Relaxed structures: amorphous SiO2/HfO2 with an oxide layer of 75% Tb and 25% Sr

Each slab has the added oxide between SiO2 below and HfO2 above. Learned potentials melted, quenched and relaxed it. DFT then relaxed only its middle, for up to 12 steps.

A slab (Hf24O107Si24Sr2Tb6), relaxed in r2SCAN:
163
Lattice="10.5 0 0 0 10.5 0 0 0 29" pbc="T T F"
O 7.549 8.555 5.077
O 10.416 8.448 5.213
O 9.002 6.321 5.258
O 5.518 10.246 5.421
O 6.22 2.295 5.608
Si 8.935 7.883 5.618
O 3.552 1.296 5.718
O 8.865 1.651 5.801
O 2.268 9.375 5.83
O 0.997 1.225 5.947
O 2.024 6.709 5.87
O 0.493 4.634 6.016
Si 5.123 1.172 6.098
O 8.237 4.099 6.068
Si 1.264 8.144 6.117
Si 6.49 9.203 6.155
Si 7.66 2.62 6.32
Si 9.44 5.14 6.286
Si 2.34 0.419 6.352
Si 1.809 5.321 6.737
Si 10.136 1.412 6.771
O 3.163 4.462 7.039
O 5.609 8.139 7.011
O 8.773 8.165 7.226
O 7.305 10.165 7.204
O 9.89 0.076 7.65
O 5.156 1.197 7.736
O 0.75 8.021 7.666
O 10.246 2.674 7.8
O 9.471 5.821 7.764
O 7.465 2.416 7.924
Si 8.641 9.618 7.928
O 2.434 0.303 7.962
O 1.423 5.681 8.29
O 5.323 3.706 8.436
Si 4.047 4.688 8.431
O 4.529 6.225 8.442
Si 0.167 6.698 8.462
Si 5.025 7.752 8.487
Si 6.013 2.256 8.633
O 3.753 8.69 8.903
Si 2.933 10.036 9.324
Si 10.313 2.82 9.427
O 6.252 7.799 9.54
O 8.38 9.466 9.506
O 3.33 4.444 9.813
O 1.363 2.746 9.878
O 10.185 7.188 9.889
O 9.735 4.257 9.981
O 3.942 0.404 10.246
O 6.129 1.808 10.173
O 9.492 1.681 10.309
Si 7.221 8.767 10.38
O 1.737 9.606 10.359
Si 2.344 3.696 10.833
Si 5.319 0.712 11.049
O 6.235 9.825 11.058
O 1.366 4.915 11.402
Si 9.607 7.399 11.359
Si 10.293 4.613 11.489
O 8.037 7.871 11.474
Si 9.794 1.674 11.925
Si 1.157 9.683 11.898
O 3.064 2.902 11.952
O 9.579 5.954 12.107
O 10.451 8.569 12.069
O 0.578 0.691 12.152
O 10.079 3.238 12.311
O 5.088 0.885 12.607
Sr 4.594 8.677 12.945
O 8.685 1.213 13.032
O 2.192 9.408 13.092
Sr 2.881 1.538 13.75
O 7.688 3.304 14.141
O 6.681 9.034 14.169
O 3.622 7.131 14.386
Si 8.776 2.152 14.459
Tb 8.15 7.531 14.491
Tb 6.194 0.658 14.563
O 6.459 6.178 14.696
O 10.307 2.434 14.801
O 10.359 7.001 15.038
O 4.268 10.228 15.079
O 5.137 2.647 15.214
Tb 1.808 8.016 15.176
Hf 6.654 4.294 15.564
O 8.064 1.299 15.673
Hf 4.937 6.93 15.902
O 2.639 1.619 16.228
O 8.383 5.067 16.18
O 4.778 5.066 16.341
O 8.588 8.055 16.603
Tb 0.686 2.599 16.73
O 3.519 8.146 16.77
Hf 4.115 3.074 16.916
O 2.337 4.066 16.853
Hf 9.74 6.297 16.897
Hf 3.511 10.386 16.886
O 1.584 9.654 16.974
O 1.238 6.748 17.395
O 6.298 3.296 17.466
O 6.089 7.387 17.606
O 6.453 10.189 17.84
O 10.057 1.345 17.986
Tb 7.909 1.464 17.98
O 10.47 4.508 17.955
O 4.398 1.337 18.081
Hf 7.694 8.501 18.337
Hf 2.083 8.295 18.465
Hf 2.117 5.096 18.561
O 8.912 6.602 18.823
O 4.072 4.153 18.856
O 3.708 9.468 18.938
O 8.193 3.416 19.23
O 3.033 6.712 19.227
O 8.702 10.027 19.154
Hf 5.288 0.051 19.527
Hf 5.993 3.659 19.462
Tb 5.095 7.006 19.55
Hf 0.042 0.287 19.671
Hf 9.479 4.813 19.709
O 6.321 1.745 20.044
O 1.049 9.069 19.957
O 0.955 5.206 20.146
O 6.493 5.43 20.123
O 6.311 8.819 20.061
O 1.112 1.818 20.151
O 5.039 0.146 21.766
O 10.289 0.145 21.758
O 5.034 3.65 21.768
O 10.286 3.653 21.758
O 5.035 7.146 21.767
O 10.286 7.145 21.758
O 2.316 0.142 21.957
O 7.563 0.144 21.959
O 2.313 3.641 21.96
O 7.56 3.645 21.963
O 2.313 7.141 21.962
O 7.562 7.144 21.963
Hf 1.204 1.89 22.242
Hf 1.2 5.392 22.245
Hf 1.203 8.89 22.242
Hf 6.451 1.894 22.251
Hf 6.448 5.395 22.253
Hf 6.452 8.895 22.251
Hf 3.786 0.14 23.349
Hf 9.04 0.143 23.343
Hf 9.038 3.644 23.345
Hf 9.039 7.142 23.346
Hf 3.784 3.64 23.352
Hf 3.785 7.14 23.352
O 5.081 1.894 23.723
O 10.333 1.896 23.712
O 5.079 5.395 23.726
O 10.332 5.397 23.719
O 5.081 8.893 23.723
O 10.334 8.893 23.714
O 2.639 1.889 23.773
O 7.894 1.893 23.773
O 2.638 5.389 23.775
O 7.891 5.394 23.776
O 2.639 8.892 23.773
O 7.893 8.896 23.774

A slab (Hf24O107Si24Sr2Tb6), relaxed in r2SCAN:
163
Lattice="10.5 0 0 0 10.5 0 0 0 29" pbc="T T F"
O 6.747 2.186 5.249
O 5.884 4.93 5.163
O 7.482 9.965 5.315
O 4.007 6.961 5.448
O 6.456 7.503 5.461
O 4.28 2.982 5.612
O 2.395 1.121 5.731
O 2.08 8.963 5.656
Si 5.82 3.424 5.819
O 1.711 3.65 5.815
O 1.597 6.34 5.785
Si 5.43 6.338 5.891
Si 7.099 0.85 6.116
Si 2.645 7.499 6.137
Si 7.484 8.54 6.127
O 9.919 5.189 6.235
O 8.898 7.745 6.174
Si 2.865 2.581 6.252
Si 1.023 4.974 6.426
Si 1.762 10.338 6.486
O 0.201 0.15 6.815
O 5.765 0.5 7.015
O 8.332 1.097 7.136
Si 9.241 6.435 7.064
O 6.34 3.605 7.36
O 5.428 6.012 7.506
O 2.886 7.628 7.742
O 7.07 8.876 7.675
O 7.943 5.783 7.755
Si 9.657 0.679 7.946
O 3.097 2.569 7.851
O 2.472 10.2 7.93
O 1.308 4.886 8.028
Si 6.574 5.019 8.143
O 10.321 6.966 8.185
Si 6.027 9.979 8.266
O 10.076 2.051 8.74
Si 3.154 8.936 8.664
O 4.735 9.194 8.794
O 9.598 9.996 9.034
Si 0.54 5.807 9.089
Si 2.756 2.214 9.365
O 6.728 0.117 9.542
O 9.998 4.67 9.637
O 6.322 4.902 9.712
Si 10.448 3.121 9.914
O 1.592 3.067 10.033
O 1.592 6.344 10.146
O 2.492 8.748 10.108
O 3.555 1.254 10.257
Si 10.076 9.917 10.596
O 7.48 2.058 10.902
Si 7.211 0.448 11.03
O 0.649 0.541 10.972
O 0.171 8.476 11.048
Si 6.238 5.214 11.322
Si 1.539 7.524 11.279
O 9.851 3.013 11.439
O 8.654 10.207 11.409
O 6.031 6.724 11.777
Tb 2.549 10.352 11.83
Si 8.252 3.051 11.918
O 5.021 4.29 11.941
O 7.643 4.546 11.896
O 6.202 0.05 12.204
O 2.792 8.013 12.343
O 0.882 6.569 12.539
O 8.234 2.441 13.382
Tb 4.834 7.631 13.404
Si 4.571 4.225 13.525
Tb 0.791 4.253 13.507
O 1.151 9.742 13.569
O 3.474 0.598 13.712
O 3.002 3.973 13.725
Sr 9.395 0.327 13.868
Tb 5.6 0.806 14.116
Hf 1.357 7.693 14.198
O 0.85 2.135 14.32
O 5.498 3.1 14.298
O 4.922 5.647 14.273
O 9.415 4.781 14.603
O 5.522 9.177 14.927
Hf 1.81 0.585 14.98
O 1.291 5.804 15.041
O 3.097 8.166 15.069
Tb 7.583 3.67 15.15
O 7.611 0.967 15.396
O 10.297 7.85 15.474
O 0.158 10.349 15.888
Sr 3.142 5.007 16.231
Hf 9.972 5.898 16.224
Hf 4.303 8.988 16.512
O 3.045 0.186 16.669
Si 7.285 1.108 16.953
O 8.324 4.906 16.959
O 4.422 6.968 17.028
O 7.073 2.713 17.126
O 5.894 0.284 17.277
Hf 0.067 8.983 17.364
O 0.558 4.833 17.455
O 1.776 8.032 17.686
O 9.38 7.312 17.764
O 5.824 4.839 18.079
O 6.629 7.497 18.137
O 0.771 0.425 18.16
Si 5.432 6.437 18.21
O 8.176 0.708 18.254
O 2.817 3.8 18.324
O 4.119 9.272 18.639
Hf 7.853 4.024 18.654
Hf 2.731 0.386 18.762
O 9.583 2.993 19.115
Hf 1.05 4.071 19.172
Hf 6.069 0.533 19.348
O 4.282 1.527 19.267
Hf 8.199 7.739 19.331
O 9.624 9.351 19.259
Hf 2.792 7.619 19.356
Hf 10.005 0.92 19.517
O 4.415 6.336 19.488
Tb 4.552 3.751 19.559
O 6.748 2.458 19.831
O 7.793 5.754 19.834
O 1.504 2.098 19.889
O 1.729 5.895 19.895
O 2.001 9.391 19.978
O 6.996 9.366 19.959
O 0.364 0.606 21.529
O 5.616 0.604 21.531
O 0.361 4.094 21.54
O 5.612 4.093 21.533
O 0.363 7.592 21.529
O 5.614 7.594 21.527
O 2.889 0.597 21.72
O 8.139 0.6 21.727
O 2.885 4.093 21.733
O 8.137 4.097 21.736
O 2.885 7.59 21.718
O 8.136 7.598 21.724
Hf 1.769 2.344 22.019
Hf 7.021 2.347 22.021
Hf 1.769 5.841 22.018
Hf 7.021 5.846 22.016
Hf 1.773 9.344 22.006
Hf 7.024 9.348 22.015
Hf 4.355 0.593 23.111
Hf 9.608 0.597 23.114
Hf 4.356 4.091 23.116
Hf 9.605 4.096 23.122
Hf 4.354 7.591 23.106
Hf 9.605 7.597 23.111
O 0.397 2.343 23.493
O 3.206 2.339 23.545
O 5.645 2.345 23.49
O 8.457 2.346 23.55
O 0.396 5.848 23.49
O 3.207 5.846 23.542
O 5.645 5.845 23.483
O 8.455 5.852 23.544
O 0.397 9.348 23.474
O 3.206 9.341 23.532
O 5.645 9.345 23.478
O 8.458 9.347 23.542

A slab (Hf24O107Si24Sr2Tb6), relaxed in r2SCAN:
163
Lattice="10.5 0 0 0 10.5 0 0 0 29" pbc="T T F"
O 0.84 8.941 5.265
O 9.098 7.178 5.507
O 3.725 9.862 5.528
O 5.346 7.885 5.584
O 6.382 10.398 5.718
O 1.665 0.791 5.831
O 8.989 4.465 5.769
O 8.192 1.866 5.924
O 2.261 3.598 5.996
O 4.191 5.452 5.96
O 6.791 5.821 5.984
Si 9.937 8.491 6.044
Si 2.143 9.735 5.969
O 8.937 9.77 6.133
Si 5.168 9.394 6.151
Si 8.383 5.905 6.254
Si 7.77 0.373 6.432
Si 5.375 6.476 6.382
Si 1.586 2.216 6.594
Si 9.028 3.075 6.621
O 0.037 2.566 6.8
Si 2.922 4.879 6.788
O 1.899 6.135 7.027
O 2.336 8.826 7.33
O 10.449 7.977 7.498
Si 1.474 7.513 7.806
O 5.347 9.317 7.78
O 8.534 5.994 7.879
O 7.542 0.557 8.028
O 2.355 1.893 7.98
O 5.153 6.781 7.979
O 8.458 3.424 8.119
O 3.437 4.273 8.219
Si 5.214 8.133 8.895
Si 2.932 2.97 9.034
Si 8.52 4.809 8.989
O 6.812 7.941 9.3
O 1.526 7.353 9.4
O 9.524 0.698 9.539
Si 7.919 0.664 9.62
O 1.753 3.888 9.744
O 7.154 5.111 9.791
O 9.746 4.583 10.019
O 9.537 8.21 9.957
O 3.763 2.236 10.179
O 1.15 9.853 10.24
Si 7.971 8.224 10.341
O 4.429 8.284 10.291
O 7.29 1.94 10.434
Si 0.606 8.271 10.378
O 7.675 9.848 10.645
Si 0.118 0.585 10.713
Si 0.474 3.739 10.663
O 0.512 2.135 10.888
Si 6.913 5.643 11.309
O 7.901 6.993 11.463
O 5.432 6.244 11.635
Si 3.794 2.032 11.817
Si 4.859 7.793 11.844
Si 6.892 2.596 11.911
O 0.833 7.784 11.88
O 7.183 4.229 12.105
O 10.315 0.07 12.185
O 5.314 2.406 12.197
O 0.585 4.361 12.173
O 3.318 0.602 12.324
O 2.902 3.171 12.583
O 5.973 8.677 12.642
O 3.572 7.916 12.838
Tb 1.834 9.597 12.879
O 7.629 1.791 13.08
Si 1.542 3.635 13.313
Sr 8.435 9.845 13.268
Tb 0.402 6.623 13.802
O 0.8 2.35 13.984
O 1.788 4.834 14.34
O 0.066 8.865 14.271
O 9.014 6.077 14.367
Tb 4.846 8.949 14.561
O 2.729 9.525 15.009
O 9.16 1.003 15.147
Tb 7.118 1.823 15.237
O 5.509 0.408 15.342
Si 0.037 1.815 15.351
Sr 3.352 5.86 15.784
O 1.091 0.751 15.98
O 6.725 3.779 15.98
Tb 8.711 4.877 15.984
O 1.149 7.133 15.975
O 5.333 7.39 15.967
Hf 0.788 9.181 16.074
O 10.287 3.184 16.225
Tb 3.393 0.848 16.256
O 9.88 8.71 17.564
O 4.327 9.821 17.565
O 7.438 1.864 17.748
O 4.939 1.958 17.669
O 2.449 2.358 17.655
O 4.854 5.295 17.67
O 10.081 5.374 17.724
O 7.442 5.585 17.747
Hf 6.024 7.107 17.793
O 1.988 8.76 17.789
O 7.043 8.939 17.838
O 2.145 5.364 17.88
Hf 6.102 3.684 17.999
Hf 0.872 7.034 18.139
Hf 6.077 0.251 18.23
Hf 0.79 3.467 18.172
O 10.374 1.657 18.472
O 4.583 7.35 19.144
Hf 8.618 8.756 19.203
Hf 3.538 5.433 19.336
Hf 3.325 9.107 19.261
Hf 3.518 1.994 19.376
Hf 8.74 2.042 19.354
Hf 8.772 5.478 19.365
O 4.691 3.701 19.567
O 9.921 7.169 19.602
O 7.767 0.15 19.705
O 7.373 3.746 19.665
O 9.882 3.791 19.651
O 7.381 7.198 19.737
O 2.297 0.281 19.806
O 4.924 0.317 19.788
O 2.141 3.667 19.833
O 2.158 7.17 19.8
O 3.341 1.963 21.46
O 8.589 1.974 21.451
O 3.343 5.468 21.458
O 8.592 5.46 21.451
O 3.339 8.965 21.459
O 8.587 8.961 21.451
O 0.815 1.967 21.646
O 6.063 1.967 21.646
O 6.066 5.465 21.644
O 0.813 8.967 21.645
O 6.061 8.967 21.647
O 0.818 5.468 21.651
Hf 1.932 0.216 21.942
Hf 7.179 0.217 21.934
Hf 1.935 3.716 21.942
Hf 7.186 3.716 21.937
Hf 1.934 7.217 21.944
Hf 7.181 7.216 21.933
Hf 4.6 1.964 23.042
Hf 9.847 1.966 23.035
Hf 4.603 5.465 23.04
Hf 9.847 5.464 23.037
Hf 4.597 8.964 23.042
Hf 9.845 8.964 23.035
O 3.306 0.215 23.413
O 8.556 0.217 23.399
O 3.311 3.718 23.412
O 8.559 3.718 23.412
O 3.309 7.218 23.415
O 8.557 7.213 23.403
O 0.496 0.216 23.463
O 5.749 0.216 23.466
O 0.5 3.714 23.465
O 5.753 3.715 23.464
O 0.497 7.217 23.467
O 5.751 7.215 23.463

A slab (Hf24O107Si24Sr2Tb6), relaxed in r2SCAN:
163
Lattice="10.5 0 0 0 10.5 0 0 0 29" pbc="T T F"
O 9.739 0.756 5.041
O 1.187 9.284 5.171
O 9.006 8.667 5.369
O 8.738 3.546 5.468
O 8.251 6.157 5.453
Si 10.173 9.781 5.627
O 2.245 6.961 5.828
O 3.973 8.956 5.77
O 6.047 0.08 5.886
Si 9.345 2.083 5.952
O 5.645 2.652 5.978
O 3.972 4.904 5.977
O 6.487 8.022 6.039
Si 2.411 8.58 6.043
Si 8.047 7.609 6.166
Si 8.325 4.835 6.39
Si 5.438 9.182 6.445
O 3.032 2.526 6.495
O 0.265 2.458 6.618
Si 4.377 3.445 6.609
Si 6.451 1.424 6.69
O 8.058 1.578 6.812
Si 2.793 5.747 6.756
O 1.712 4.614 7.228
O 6.914 4.845 7.236
O 10.213 9.863 7.248
Si 1.647 2.975 7.25
O 9.506 5.06 7.502
O 2.159 9.079 7.579
O 8.411 7.379 7.775
O 3.34 6.514 8.069
O 5.422 9.258 8.089
O 5.941 1.275 8.223
O 4.755 3.789 8.169
O 0.404 7.352 8.172
Si 0.667 8.96 8.192
Si 9.608 6.411 8.4
Si 6.05 4.673 8.617
O 1.731 2.239 8.679
Si 5.508 0.002 9.096
O 5.441 5.936 9.437
O 0.737 10.059 9.442
O 4.002 0.435 9.553
Si 3.869 6.383 9.587
O 7.047 3.862 9.686
Si 1.05 1.152 9.754
O 9.297 6.145 9.93
O 6.483 10.169 10.293
O 10.234 1.911 10.39
O 2.933 5.341 10.409
O 3.794 7.768 10.439
O 2.041 1.113 11.048
Si 3.613 0.848 11.055
Si 7.399 3.553 11.249
O 9.159 4.128 11.521
Si 9.6 5.849 11.48
O 1.31 3.658 11.555
Si 10.412 2.869 11.691
Si 1.998 5.119 11.738
O 0.665 6.061 11.737
O 4.579 1.904 11.779
O 7.563 2.107 11.907
Si 4.128 8.398 11.891
O 4.001 10.009 11.921
O 6.443 4.449 12.159
Tb 6.282 0.216 12.289
O 8.636 6.655 12.435
O 5.61 8.12 12.402
O 2.909 5.247 13.04
O 0.438 8.703 12.97
O 10.289 2.199 13.129
O 3.063 7.984 13.067
Tb 6.565 6.368 13.253
Tb 4.586 3.477 13.396
O 7.799 10.253 13.713
Si 1.774 8.871 13.782
Tb 9.058 8.444 13.992
O 2.144 10.411 14.023
Tb 8.281 1.865 14.327
O 2.869 2.709 14.534
O 5.042 5.415 14.506
O 6.091 2.583 14.693
Hf 1.172 1.48 14.757
Hf 3.42 6.567 14.864
O 7.243 7.455 14.95
O 10.046 5.882 15.052
O 1.858 7.995 15.16
O 9.913 0.645 15.29
O 0.494 3.381 15.596
O 8.377 3.869 15.552
Si 9.848 4.515 15.867
O 2.401 5.509 16.128
O 9.535 8.581 16.09
O 4.523 7.608 16.19
Hf 2.649 3.516 16.382
Hf 6.578 3.37 16.578
O 1.924 1.381 16.663
O 7.694 1.521 16.659
Tb 0.514 7.062 16.685
Hf 6.392 7.448 16.718
Hf 8.883 10.329 16.84
O 6.812 5.499 17.124
O 4.441 3.56 17.295
O 10.077 4.987 17.47
O 7.207 9.217 17.494
O 10.407 10.304 18.084
O 1.834 3.492 18.194
O 6.904 3.425 18.524
Hf 1.436 1.256 18.636
O 1.246 7.655 18.683
O 6.062 7.234 18.903
O 10.323 2.345 19.188
Hf 6.974 5.324 19.172
Hf 0.156 4.265 19.316
O 8.854 7.625 19.309
Sr 3.591 8.478 19.344
O 3.219 1.783 19.429
Hf 3.547 3.662 19.497
Hf 10.454 8.828 19.597
Hf 7.14 8.853 19.578
Sr 8.009 1.995 19.888
O 5.225 4.812 20.042
O 8.787 4.778 20.032
O 5.524 9.917 20.05
O 1.657 10.135 19.99
O 1.937 4.851 20.129
O 8.708 10.143 20.085
O 0.066 3.515 21.719
O 3.591 3.515 21.722
O 7.079 3.513 21.725
O 0.081 8.765 21.717
O 3.601 8.767 21.715
O 7.091 8.764 21.72
O 0.082 0.793 21.91
O 3.586 0.794 21.908
O 7.085 0.794 21.917
O 0.083 6.04 21.917
O 3.589 6.042 21.918
O 7.085 6.043 21.923
Hf 1.833 4.934 22.202
Hf 5.336 4.929 22.211
Hf 8.83 4.928 22.208
Hf 1.835 10.184 22.195
Hf 5.337 10.18 22.198
Hf 8.832 10.179 22.201
Hf 0.078 2.266 23.302
Hf 3.583 2.265 23.303
Hf 7.081 2.266 23.31
Hf 0.087 7.518 23.303
Hf 3.591 7.52 23.302
Hf 7.089 7.52 23.309
O 1.832 1.125 23.72
O 5.328 1.119 23.726
O 8.833 1.12 23.728
O 1.825 3.564 23.669
O 5.33 3.562 23.688
O 8.824 3.563 23.686
O 1.837 6.378 23.726
O 5.336 6.374 23.734
O 8.84 6.372 23.732
O 1.842 8.818 23.666
O 5.341 8.816 23.678
O 8.837 8.815 23.68

A slab (Hf24O107Si24Sr2Tb6), relaxed in r2SCAN:
163
Lattice="10.5 0 0 0 10.5 0 0 0 29" pbc="T T F"
O 0.157 7.94 5.321
O 8.508 2.124 5.353
O 2.84 7.321 5.403
O 8 7.351 5.364
O 0.565 1.267 5.508
O 2.162 9.77 5.517
O 5.884 2.443 5.593
O 5.411 6.386 5.568
O 3.276 1.653 5.724
O 7.429 4.682 5.721
O 9.048 9.944 5.719
Si 1.643 8.293 5.9
Si 9.534 1 5.986
Si 7.337 3.072 6.027
Si 6.974 6.236 6.04
Si 9.2 8.319 5.97
Si 1.981 0.748 6.133
Si 3.934 6.487 6.262
Si 4.66 1.943 6.542
O 3.195 5.057 6.487
O 4.979 0.571 7.358
O 1.437 8.235 7.497
O 9.583 1.3 7.59
O 7.467 2.858 7.635
O 4.41 3.12 7.632
O 7.012 6.582 7.641
O 9.196 7.953 7.573
O 4.149 7.168 7.704
O 1.915 0.639 7.778
Si 3.121 4.091 7.775
O 1.792 3.168 7.907
O 7.395 0.229 8.205
Si 8.22 1.629 8.393
Si 5.835 0.018 8.611
Si 8.152 7.243 8.601
O 5.557 8.97 8.63
Si 1.863 1.843 8.87
Si 4.313 8.08 8.996
O 9.317 6.193 9.131
Si 1.591 8.188 9.114
O 3.438 4.745 9.194
O 3.004 8.997 9.367
O 1.953 6.71 9.676
O 7.48 7.956 9.831
O 0.632 1.603 9.925
O 3.127 1.883 9.89
O 8.235 1.833 9.999
O 5.591 0.683 10.071
O 0.331 8.687 10.063
O 4.503 7.022 10.21
Si 3.267 5.907 10.263
O 9.213 4.075 10.482
Si 9.537 5.631 10.599
Si 8.572 2.819 11.242
O 5.934 8.958 11.363
Si 0.554 1.395 11.534
Si 3.402 1.756 11.484
O 0.42 5.703 11.464
O 8.429 6.44 11.488
Si 7.366 8.012 11.471
Si 5.466 10.466 11.528
Si 10.291 8.953 11.595
O 3.426 5.402 11.755
O 8.673 9.012 11.835
O 3.843 0.173 11.895
O 0.466 10.361 12.04
O 9.768 2.138 12.124
O 4.444 2.665 12.209
O 1.932 1.897 12.257
O 7.485 3.332 12.296
O 0.403 7.948 12.715
O 6.284 0.485 12.805
O 6.649 7.361 12.892
Si 0.67 6.339 12.952
Tb 4.456 6.673 13.208
Tb 7.772 5.385 13.27
O 2.086 6.172 13.691
Tb 5.92 2.457 13.803
O 5.688 4.831 13.827
O 9.983 5.65 13.879
Sr 2.788 0.146 14.459
O 4.414 8.751 14.633
Tb 6.48 9.367 14.611
Tb 2.567 4.407 15.049
O 4.07 2.532 15.192
O 7.919 4.14 15.232
O 6.498 0.872 15.34
O 0.768 3.096 15.367
O 4.214 5.993 15.489
O 7.237 6.84 15.556
Hf 9.934 4.571 15.681
Hf 6.089 5.238 15.805
O 1.103 5.73 16.169
Tb 4.203 7.761 16.868
O 9.963 0.695 17.05
Sr 7.778 1.934 16.978
O 2.143 8.783 17.026
O 5.899 3.651 17.114
O 6.339 8.87 17.077
Hf 4.216 2.362 17.204
O 9.333 5.931 17.184
O 2.652 0.946 17.278
O 2.544 3.591 17.274
O 9.694 3.388 17.376
O 9.583 8.411 17.391
Hf 0.812 2.057 17.553
Hf 0.821 7.187 17.566
Hf 7.785 7.305 17.62
O 5.822 6.216 17.721
O 2.76 6.544 18.075
O 5.304 1.045 18.161
Hf 2.388 9.875 18.74
Hf 9.625 9.999 18.718
O 7.918 0.485 18.848
Hf 6.199 9.933 18.845
Hf 6.198 4.604 18.949
Hf 9.46 4.679 18.909
Hf 2.378 4.769 18.921
O 0.837 0.675 19.122
O 0.601 5.871 19.106
O 7.811 5.882 19.148
O 4.253 8.972 19.1
O 4.276 3.706 19.234
O 0.814 3.333 19.308
O 7.753 3.356 19.31
O 7.756 8.514 19.326
O 0.873 8.589 19.3
O 2.541 4.545 20.981
O 9.54 4.546 20.977
O 6.038 4.552 20.979
O 2.542 9.793 20.98
O 6.039 9.801 20.977
O 9.537 9.796 20.978
O 2.539 2.016 21.173
O 6.039 2.024 21.171
O 9.54 2.019 21.173
O 2.539 7.266 21.174
O 6.039 7.274 21.178
O 9.54 7.269 21.168
Hf 0.79 3.133 21.463
Hf 4.288 3.136 21.462
Hf 7.79 3.137 21.46
Hf 0.79 8.382 21.46
Hf 4.288 8.385 21.465
Hf 7.79 8.387 21.461
Hf 2.539 0.547 22.565
Hf 9.538 0.548 22.563
Hf 6.039 0.55 22.561
Hf 2.538 5.796 22.566
Hf 6.038 5.8 22.566
Hf 9.539 5.799 22.56
O 0.789 4.503 22.934
O 4.29 4.504 22.937
O 7.79 4.505 22.934
O 0.787 9.752 22.931
O 4.29 9.754 22.938
O 7.789 9.755 22.936
O 0.789 1.694 22.992
O 4.288 1.696 22.989
O 7.788 1.697 22.986
O 0.786 6.945 22.989
O 4.287 6.946 22.993
O 7.792 6.947 22.988

A slab (Hf24O107Si24Sr2Tb6), relaxed in r2SCAN:
163
Lattice="10.5 0 0 0 10.5 0 0 0 30" pbc="T T F"
O 2.934 7.616 5.456
O 2.021 5.082 5.61
O 2.283 10.496 5.824
O 10.009 3.853 5.975
O 4.697 5.555 6.014
Si 3.159 6.142 6.14
O 1.854 2.555 6.23
O 7.084 4.106 6.231
Si 2.674 8.983 6.338
Si 1.091 3.98 6.408
O 6.705 0.15 6.589
Si 2.622 1.268 6.808
O 4.266 1.364 6.796
Si 8.585 3.684 6.821
O 9.384 10.019 6.785
Si 6.032 5.204 6.904
O 4.204 9.258 6.916
Si 5.177 0.056 7.195
O 8.49 2.088 7.165
O 6.965 6.523 7.158
O 1.292 8.655 7.17
Si 8.154 0.487 7.316
O 9.471 7.399 7.388
Si 10.236 8.835 7.581
O 2.877 6.383 7.727
O 1.141 4.42 7.974
O 8.774 4.814 8.002
Si 8.352 6.4 8.02
O 2.164 1.002 8.368
O 5.543 4.683 8.378
Si 2.068 5.465 8.791
O 5.476 10.496 8.758
O 8.065 0.122 8.894
O 10.206 9.215 9.161
O 3.218 4.481 9.437
Si 4.648 5.225 9.624
O 8.171 6.687 9.552
Si 2.569 1.453 9.889
O 4.106 1.931 9.855
O 6.584 2.386 9.922
Si 5.508 1.131 9.974
O 4.089 6.726 10.002
Si 9.024 9.915 10.034
O 1.392 6.157 10.069
O 1.589 2.583 10.489
Tb 9.548 5.679 10.84
O 5.588 4.839 10.857
O 2.156 8.278 10.888
O 8.171 8.867 10.943
O 2.569 0.271 10.989
Si 6.606 3.591 11.041
Si 2.75 6.786 10.987
O 9.709 0.353 11.129
O 8.066 4.088 11.434
O 5.667 0.544 11.52
Si 2.578 9.452 11.866
Si 1.233 3.075 11.999
O 0.177 4.259 11.98
O 5.837 3.004 12.373
O 3.043 6.168 12.386
Si 8.024 8.103 12.362
O 6.412 7.794 12.484
O 4.018 9.064 12.509
O 8.844 6.733 12.59
O 7.789 1.413 12.791
Si 6.181 1.472 12.801
O 0.395 1.876 12.81
Hf 9.481 0.411 13.118
O 2.411 3.232 13.086
O 1.543 9.532 13.097
Si 5.166 8.338 13.319
O 8.636 9.085 13.547
Tb 8.794 3.673 13.665
Sr 4.312 4.68 13.753
O 5.546 1.418 14.284
O 5.779 9.417 14.426
O 4.812 7.287 14.587
Hf 1.187 2.3 14.709
Si 1.505 9.295 14.733
O 9.255 1.752 14.761
O 0.265 4.13 14.863
O 7.098 4.117 14.852
O 0.501 0.095 14.974
O 0.832 7.944 15.19
O 3.001 1.794 15.267
O 2.928 9.539 15.47
Hf 4.366 0.491 15.604
Tb 9.218 7.544 15.574
Si 5.76 8.225 15.637
O 7.074 7.507 16.061
Hf 9.664 0.797 16.539
O 0.6 2.243 16.648
Tb 6.217 3.279 16.582
O 4.313 4.515 16.689
O 9.045 9.379 16.707
O 5.276 9.222 16.832
Tb 0.61 4.533 16.976
O 9.473 6.011 17.206
O 7.808 1.399 17.257
O 4.73 1.433 17.35
Sr 3.169 8.648 18.021
O 7.449 3.907 18.243
O 1.911 6.368 18.226
Tb 7.289 9.545 18.159
Hf 3.679 5.129 18.448
O 2.168 3.536 18.491
O 9.913 0.774 18.589
O 9.916 3.728 18.73
O 4.732 6.774 18.668
O 2.256 0.257 18.763
Hf 3.423 1.877 18.884
Hf 8.517 5.517 18.92
Hf 8.448 2.177 19.085
O 7.487 7.312 19.079
O 4.76 3.749 19.51
O 5.626 9.363 19.678
O 0.401 8.787 19.76
O 7.448 0.605 19.913
Hf 0.65 0.221 20.117
Hf 1.278 7.051 20.114
Hf 0.881 3.734 20.179
Hf 5.761 7.445 20.233
O 10.171 5.642 20.345
O 4.418 1.391 20.541
O 1.932 1.985 20.517
O 2.41 5.205 20.454
O 3.035 8.173 20.542
O 9.79 2.029 20.739
O 7.624 4.689 20.687
Hf 5.832 0.165 21.316
Hf 5.765 3.929 21.312
O 4.946 5.883 21.45
O 6.733 2.24 21.796
O 7.328 7.17 21.763
O 5.311 8.564 22.043
O 1.784 10.373 22.042
O 1.419 3.728 22.167
O 1.638 6.988 22.181
O 9.794 10.348 22.165
Hf 2.995 1.736 22.304
Hf 8.634 5.416 22.421
O 9.68 7.207 22.419
Hf 8.601 1.594 22.456
O 4.043 3.555 22.456
Hf 2.938 5.349 22.481
Hf 3.226 8.773 22.49
O 4.222 0.197 22.728
O 9.289 3.512 22.66
O 7.294 0.009 22.824
Hf 8.297 8.716 22.826
O 6.725 4.929 23.201
Hf 5.851 6.793 23.28
O 3.856 6.94 23.542
Hf 0.602 10.446 23.754
Hf 0.426 3.561 23.861
Hf 0.541 7.099 23.88
O 1.814 1.778 23.966
O 9.81 1.596 24.148
O 1.895 8.824 24.12
O 1.807 5.204 24.189
O 9.83 5.387 24.201
O 7.127 7.92 24.232
O 9.868 8.857 24.305
